Relaxed surfaces of Ac2GaN3 (Pnma)

Miller indices refer to the conventional cell with roughly a = 10.3 Å, b = 3.6 Å, c = 10.9 Å. A slab's termination, or an adsorbate's site, needn't be the most stable one. Unless it was free, the lattice is the bulk crystal's, which may come from another functional.

A (013) slab (32 Ac, 16 Ga and 48 N atoms), relaxed in r2SCAN+rVV10 with the first 44 atoms held:
96
Lattice="10.2004 0 0 0 15.3574 0 0 0 25.1438" pbc="T T F"
Ac 10.103 7.086 10.647
Ac 5.197 14.765 10.647
N 5.738 2.219 10.902
Ac 6.773 4.771 10.895
N 9.562 9.897 10.902
Ac 8.528 12.45 10.895
N 7.391 7.434 10.999
N 7.909 15.113 10.999
N 1.364 4.963 11.089
N 3.736 12.641 11.089
N 8.836 2.806 11.496
N 6.464 10.484 11.496
N 2.809 0.335 11.585
N 2.291 8.013 11.585
Ac 3.428 2.997 11.69
N 4.462 5.55 11.683
Ac 1.672 10.676 11.69
N 0.638 13.229 11.683
Ac 0.097 0.682 11.937
Ac 5.003 8.361 11.937
Ga 2.624 5.987 12.125
Ga 2.476 13.666 12.125
Ga 7.724 6.87 13.019
Ga 7.576 14.549 13.019
Ac 10.103 4.497 13.207
Ac 5.197 12.175 13.207
Ac 6.773 2.182 13.454
N 9.562 7.308 13.461
Ac 8.528 9.86 13.454
N 5.738 14.987 13.461
N 1.364 2.373 13.648
N 7.391 4.844 13.559
N 3.736 10.052 13.648
N 7.909 12.523 13.559
N 8.836 0.216 14.055
N 2.291 5.424 14.145
N 6.464 7.895 14.055
N 2.809 13.102 14.145
Ac 3.428 0.408 14.249
N 4.462 2.96 14.242
Ac 1.672 8.087 14.249
N 0.638 10.639 14.242
Ac 5.003 5.771 14.496
Ac 0.097 13.45 14.496
Ga 7.406 4.013 8.09
Ga 7.895 11.692 8.09
Ac 4.89 2.152 8.191
Ac 0.21 9.831 8.191
N 5.617 4.702 8.273
N 9.684 12.381 8.273
Ac 6.715 7.325 8.404
Ac 8.585 15.003 8.404
N 7.699 2.097 8.459
N 7.602 9.775 8.459
N 1.355 7.588 8.667
N 3.745 15.267 8.667
N 8.567 5.228 8.917
N 6.733 12.907 8.917
Ac 3.3 5.684 9.085
Ac 1.8 13.363 9.085
N 0.522 0.402 9.231
N 2.744 2.871 9.214
N 4.578 8.081 9.231
N 2.357 10.55 9.214
Ac 0.084 3.356 9.383
Ac 5.016 11.034 9.383
Ga 2.364 0.947 9.464
Ga 2.736 8.625 9.464
Ga 7.559 1.738 10.474
Ga 7.742 9.416 10.474
Ga 2.642 3.441 14.67
Ga 2.459 11.12 14.67
Ga 7.837 4.232 15.68
Ga 7.464 11.911 15.68
Ac 10.116 1.823 15.761
Ac 5.184 9.502 15.761
N 7.457 2.307 15.929
N 9.678 4.777 15.913
N 7.844 9.986 15.929
N 5.623 12.455 15.913
Ac 8.401 7.173 16.059
Ac 6.9 14.852 16.059
N 3.467 7.63 16.227
N 1.633 15.308 16.227
N 6.455 5.27 16.477
N 8.845 12.948 16.477
N 2.502 3.082 16.684
Ac 1.615 5.533 16.74
N 2.599 10.761 16.684
Ac 3.485 13.212 16.74
N 4.583 0.477 16.87
N 0.517 8.156 16.87
Ac 5.31 3.027 16.953
Ac 9.991 10.705 16.953
Ga 2.794 1.166 17.054
Ga 2.306 8.845 17.054

A (111) slab (32 Ac, 16 Ga and 48 N atoms), relaxed in r2SCAN+rVV10:
96
Lattice="10.8307 0 0 1.2239 11.3272 0 0 0 28.5161" pbc="T T F"
Ac 2.499 10.497 7.909
Ac 4.849 0.41 7.977
Ac 10.799 6.827 8.191
N 4.95 9.609 8.443
N 8.202 10.575 8.411
N 8.398 5.793 8.485
N 2.199 8.02 8.926
Ga 9.902 9.954 8.872
Ga 4.08 8.005 9.016
Ac 7.228 8.231 9.024
N 2.319 0.923 9.125
Ga 9.328 4.263 9.059
N 3.908 3.902 9.273
N 11.392 10.965 9.279
Ac 6.262 4.467 9.408
N 11.104 4.84 9.519
N 5.186 6.764 9.862
N 8.513 2.842 10.041
N 9.764 8.269 9.995
Ga 3.419 2.303 10.054
N 5.096 1.249 10.253
Ac 0.338 1.975 10.435
Ac 2.694 5.532 10.467
Ac 7.366 0.595 10.718
Ac 4.705 10.66 11.157
Ac 1.176 9.29 11.295
N 6.973 9.401 11.375
Ac 9.634 5.972 11.586
N 2.458 2.84 11.85
N 6.916 4.781 11.913
Ga 8.168 3.291 12.016
Ga 8.692 8.863 11.99
N 0.853 0.213 12.275
Ac 5.783 7.156 12.385
N 3.489 8.584 12.436
N 0.911 6.709 12.556
N 9.904 10.106 12.735
Ac 4.999 3.269 12.791
N 9.901 3.689 12.79
N 7.278 1.798 13.078
Ga 2.129 1.354 13.178
N 3.808 5.539 13.24
Ga 2.641 7.093 13.366
N 8.368 7.376 13.468
N 3.82 0.496 13.559
Ac 1.307 4.333 13.754
Ac 9.803 0.93 13.871
Ac 7.265 10.748 13.946
Ac 10.635 8.321 14.645
Ac 3.566 9.83 14.57
Ac 8.3 4.918 14.762
N 1.239 1.875 15.048
N 5.787 8.755 14.957
Ga 6.966 2.158 15.15
N 5.799 3.712 15.276
Ga 7.478 7.897 15.338
N 2.328 7.454 15.438
N 10.537 5.563 15.726
Ac 4.608 5.982 15.725
N 11.757 10.472 15.781
N 8.696 2.542 15.96
N 6.118 0.667 16.08
Ac 3.824 2.096 16.131
N 8.754 9.038 16.241
Ga 0.914 0.388 16.526
Ga 1.438 5.96 16.501
N 2.691 4.47 16.603
N 7.149 6.411 16.666
Ac 10.804 3.279 16.93
N 3.858 11.178 17.142
Ac 9.655 11.289 17.221
Ac 6.125 9.918 17.359
Ac 2.24 8.656 17.798
Ac 6.913 3.719 18.049
Ac 9.269 7.276 18.081
N 4.511 8.002 18.263
N 10.674 0.983 18.522
N 1.094 6.409 18.475
Ga 6.188 6.948 18.462
N 4.421 2.487 18.654
N 9.334 4.411 18.997
Ac 3.345 4.784 19.108
N 5.699 5.349 19.243
N 10.27 9.613 19.237
N 7.288 8.328 19.391
Ac 2.378 1.02 19.492
Ga 5.527 1.247 19.5
Ga 11.109 4.988 19.457
N 7.408 1.231 19.59
Ga 11.759 10.624 19.644
N 1.208 3.458 20.032
N 2.628 10.003 20.105
N 5.88 10.969 20.073
Ac 9.638 2.424 20.326
Ac 4.758 8.841 20.539
Ac 8.332 10.081 20.607

A (012) slab (32 Ac, 16 Ga and 48 N atoms), relaxed in r2SCAN+rVV10 with the first 36 atoms held:
96
Lattice="10.2004 0 0 0 13.0219 0 0 0 28.6802" pbc="T T F"
Ac 8.528 5.266 12.267
N 2.809 8.581 12.307
Ga 7.724 2.249 12.428
N 3.736 5.492 12.419
Ac 0.097 8.991 12.583
N 9.562 2.765 12.776
N 0.638 6.185 12.886
Ac 10.103 12.981 13.078
N 6.464 3.458 13.243
Ga 2.476 6.701 13.234
N 7.391 0.369 13.355
Ac 1.672 3.684 13.395
N 2.291 1.052 13.816
Ac 6.773 10.759 13.776
Ga 7.576 7.742 13.937
N 1.364 10.985 13.928
Ac 5.003 1.462 14.093
N 5.738 8.258 14.285
N 4.462 11.678 14.395
Ac 5.197 5.452 14.588
Ga 2.624 12.194 14.743
N 8.836 8.951 14.752
N 7.909 5.862 14.864
Ac 3.428 9.177 14.904
Ac 8.528 3.23 15.285
N 2.809 6.545 15.325
Ga 7.724 0.213 15.446
N 3.736 3.456 15.438
Ac 0.097 6.955 15.602
N 9.562 0.729 15.794
N 0.638 4.149 15.905
Ac 10.103 10.945 16.097
N 6.464 1.422 16.261
Ga 2.476 4.665 16.253
Ac 1.672 1.648 16.413
N 7.391 11.355 16.373
Ga 7.425 11.514 8.152
N 5.583 11.996 8.321
Ac 5.018 9.558 8.615
N 8.677 12.728 8.752
Ac 3.442 12.921 8.827
N 7.694 9.649 8.875
Ac 8.578 7.31 9.298
N 2.815 10.608 9.423
N 3.665 7.521 9.487
Ga 7.758 4.131 9.63
Ac 0.049 11.086 9.577
N 9.579 4.733 9.678
Ac 10.115 2.165 10.022
N 0.52 8.191 9.974
Ga 2.344 8.756 10
N 6.582 5.449 10.199
Ac 1.75 5.784 10.29
N 7.462 2.4 10.47
Ac 6.768 12.937 10.644
N 1.232 0.054 10.807
N 2.236 3.061 10.939
Ga 7.521 9.745 10.921
N 4.341 0.636 11.036
Ac 4.97 3.639 11.057
N 5.673 10.207 11.238
Ac 5.145 7.498 11.511
Ga 2.567 1.233 11.6
N 8.81 10.983 11.678
N 7.915 7.874 11.805
Ac 3.397 11.125 11.93
Ac 6.803 8.811 16.75
N 2.286 12.062 16.875
N 1.391 8.953 17.002
Ga 7.633 5.682 17.08
Ac 5.055 12.438 17.169
N 4.528 9.729 17.442
Ac 5.231 3.276 17.623
N 5.86 6.278 17.645
N 7.965 3.853 17.742
Ga 2.68 10.191 17.76
N 8.968 6.86 17.873
Ac 3.432 6.999 18.036
N 2.738 4.514 18.21
Ac 8.451 1.13 18.39
N 3.618 1.465 18.481
Ac 0.085 4.749 18.658
Ga 7.856 11.18 18.68
N 9.68 11.745 18.706
N 0.621 2.181 19.002
Ga 2.442 2.783 19.05
Ac 10.152 8.85 19.103
N 6.535 12.415 19.193
N 7.385 9.328 19.257
Ac 1.623 12.626 19.382
N 2.506 10.287 19.805
Ac 6.758 7.015 19.853
N 1.523 7.208 19.928
Ac 5.182 10.378 20.065
N 4.618 7.94 20.359
Ga 2.776 8.422 20.529

A (011) slab (24 Ac, 12 Ga and 36 N atoms), relaxed in r2SCAN+rVV10 with the first 28 atoms held:
72
Lattice="10.2004 0 0 0 11.3931 0 0 0 25.7483" pbc="T T F"
Ga 2.624 2.835 10.948
Ga 2.476 8.531 10.948
Ga 7.724 4.025 11.35
Ga 7.576 9.722 11.35
N 9.562 4.615 11.549
N 5.738 10.311 11.549
N 6.464 5.406 11.816
N 8.836 11.103 11.816
Ac 1.672 5.665 11.903
Ac 3.428 11.361 11.903
Ac 10.103 1.989 12.584
Ac 5.197 7.686 12.584
N 7.391 2.458 12.742
N 7.909 8.154 12.742
N 2.291 3.239 13.006
N 2.809 8.935 13.006
Ac 5.003 3.707 13.164
Ac 0.097 9.404 13.164
Ac 6.773 0.032 13.845
Ac 8.528 5.728 13.845
N 1.364 0.29 13.933
N 3.736 5.987 13.933
N 4.462 1.082 14.2
N 0.638 6.778 14.2
Ga 2.624 1.671 14.398
Ga 2.476 7.368 14.398
Ga 7.724 2.862 14.8
Ga 7.576 8.558 14.8
Ga 7.729 5.153 8.173
N 9.594 5.545 8.201
Ga 7.571 10.85 8.173
N 5.706 11.241 8.201
N 8.89 0.733 8.423
N 6.411 6.429 8.423
Ac 3.512 0.754 8.498
Ac 1.588 6.45 8.498
Ac 9.997 3.144 9.054
Ac 5.304 8.841 9.054
N 7.431 3.607 9.439
N 7.87 9.304 9.439
N 2.219 4.396 9.698
Ac 4.99 4.951 9.735
N 2.881 10.093 9.698
Ac 0.111 10.648 9.735
Ac 6.765 1.282 10.318
Ac 8.535 6.979 10.318
N 1.297 1.461 10.463
N 4.367 2.093 10.481
N 3.804 7.158 10.463
N 0.733 7.79 10.481
N 9.467 3.604 15.268
N 6.397 4.235 15.286
N 5.834 9.3 15.268
N 8.904 9.932 15.286
Ac 1.665 4.414 15.43
Ac 3.435 10.111 15.43
Ac 10.09 0.745 16.013
N 7.32 1.301 16.05
Ac 5.211 6.442 16.013
N 7.981 6.997 16.05
N 2.331 2.089 16.309
N 2.769 7.786 16.309
Ac 4.897 2.552 16.694
Ac 0.204 8.249 16.694
Ac 8.612 4.943 17.251
N 3.79 4.964 17.326
Ac 6.688 10.64 17.251
N 1.311 10.66 17.326
N 4.494 0.152 17.548
N 0.606 5.848 17.548
Ga 2.629 0.543 17.575
Ga 2.471 6.24 17.575

A (013) slab (48 Ac, 24 Ga and 72 N atoms), relaxed in r2SCAN+rVV10 with the first 52 atoms held:
144
Lattice="10.2004 0 0 0 15.3574 0 0 0 30.2626" pbc="T T F"
Ga 2.624 5.987 12.125
Ga 2.476 13.666 12.125
Ga 7.724 6.87 13.019
Ga 7.576 14.549 13.019
Ac 10.103 4.497 13.207
Ac 5.197 12.175 13.207
Ac 6.773 2.182 13.454
N 9.562 7.308 13.461
Ac 8.528 9.86 13.454
N 5.738 14.987 13.461
N 1.364 2.373 13.648
N 7.391 4.844 13.559
N 3.736 10.052 13.648
N 7.909 12.523 13.559
N 8.836 0.216 14.055
N 2.291 5.424 14.145
N 6.464 7.895 14.055
N 2.809 13.102 14.145
Ac 3.428 0.408 14.249
N 4.462 2.96 14.242
Ac 1.672 8.087 14.249
N 0.638 10.639 14.242
Ac 5.003 5.771 14.496
Ac 0.097 13.45 14.496
Ga 2.624 3.398 14.684
Ga 2.476 11.076 14.684
Ga 7.724 4.281 15.578
Ga 7.576 11.96 15.578
Ac 10.103 1.907 15.766
Ac 5.197 9.586 15.766
N 9.562 4.718 16.021
Ac 8.528 7.271 16.013
N 5.738 12.397 16.021
Ac 6.773 14.949 16.013
N 7.391 2.255 16.118
N 7.909 9.934 16.118
N 3.736 7.462 16.207
N 1.364 15.141 16.207
N 6.464 5.306 16.615
N 8.836 12.984 16.615
N 2.291 2.834 16.704
N 2.809 10.513 16.704
N 4.462 0.371 16.801
Ac 1.672 5.497 16.809
N 0.638 8.05 16.801
Ac 3.428 13.176 16.809
Ac 5.003 3.182 17.056
Ac 0.097 10.861 17.056
Ga 2.624 0.808 17.244
Ga 2.476 8.487 17.244
Ga 7.724 1.692 18.138
Ga 7.576 9.37 18.138
Ga 7.394 4.101 8.102
Ga 7.906 11.78 8.102
Ac 4.947 2.26 8.153
Ac 0.154 9.939 8.153
N 5.612 4.783 8.285
N 9.689 12.462 8.285
N 7.661 2.173 8.414
Ac 6.788 7.347 8.363
N 7.64 9.852 8.414
Ac 8.512 15.025 8.363
N 3.683 0.018 8.586
N 1.417 7.696 8.586
Ga 2.226 1.134 8.913
N 8.557 5.334 8.867
Ga 2.874 8.813 8.913
N 6.744 13.013 8.867
N 2.691 2.995 9.031
N 2.409 10.674 9.031
Ac 3.307 5.736 9.088
Ac 1.793 13.415 9.088
N 0.478 0.505 9.153
N 4.622 8.183 9.153
Ac 0.023 3.467 9.339
Ac 5.077 11.146 9.339
Ga 7.525 1.778 10.42
Ga 7.775 9.457 10.42
Ac 0.021 7.188 10.621
Ac 5.079 14.867 10.621
N 5.656 2.238 10.804
N 9.645 9.916 10.804
N 7.393 7.469 10.912
N 7.908 15.147 10.912
Ac 6.697 4.795 10.974
N 1.311 4.962 11.049
Ac 8.604 12.473 10.974
N 3.789 12.641 11.049
N 8.813 2.859 11.394
N 6.488 10.537 11.394
N 4.394 5.494 11.542
N 0.706 13.173 11.542
Ac 3.305 2.932 11.631
Ac 1.795 10.611 11.631
N 2.796 0.199 11.823
N 2.304 7.877 11.823
Ac 0.151 0.7 11.862
Ac 4.949 8.379 11.862
Ac 5.251 6.978 18.4
N 7.896 7.48 18.44
Ac 10.049 14.657 18.4
N 7.404 15.159 18.44
Ac 8.405 4.746 18.631
Ac 6.896 12.425 18.631
N 9.494 2.185 18.721
N 5.806 9.863 18.721
N 3.713 4.82 18.869
N 1.388 12.499 18.869
N 6.411 2.717 19.214
N 8.889 10.395 19.214
Ac 1.597 2.884 19.288
Ac 3.504 10.563 19.288
N 2.293 0.21 19.351
N 2.807 7.889 19.351
N 0.555 5.441 19.459
N 4.545 13.12 19.459
Ac 5.121 0.491 19.642
Ac 10.179 8.169 19.642
Ga 2.425 5.901 19.843
Ga 2.675 13.579 19.843
Ac 5.123 4.212 20.924
Ac 10.177 11.89 20.924
N 5.579 7.174 21.109
N 9.722 14.853 21.109
Ac 8.407 1.943 21.174
N 7.792 4.684 21.232
Ac 6.893 9.622 21.174
N 7.509 12.363 21.232
Ga 7.326 6.544 21.349
Ga 7.974 14.223 21.349
N 3.457 2.344 21.396
N 1.644 10.023 21.396
N 8.784 7.661 21.677
N 6.517 15.34 21.677
N 2.561 5.505 21.848
N 2.54 13.184 21.848
Ac 1.688 0.332 21.899
Ac 3.412 8.011 21.899
N 0.512 2.895 21.978
N 4.589 10.574 21.978
Ac 10.047 5.418 22.11
Ac 5.254 13.097 22.11
Ga 2.294 3.577 22.161
Ga 2.806 11.256 22.161
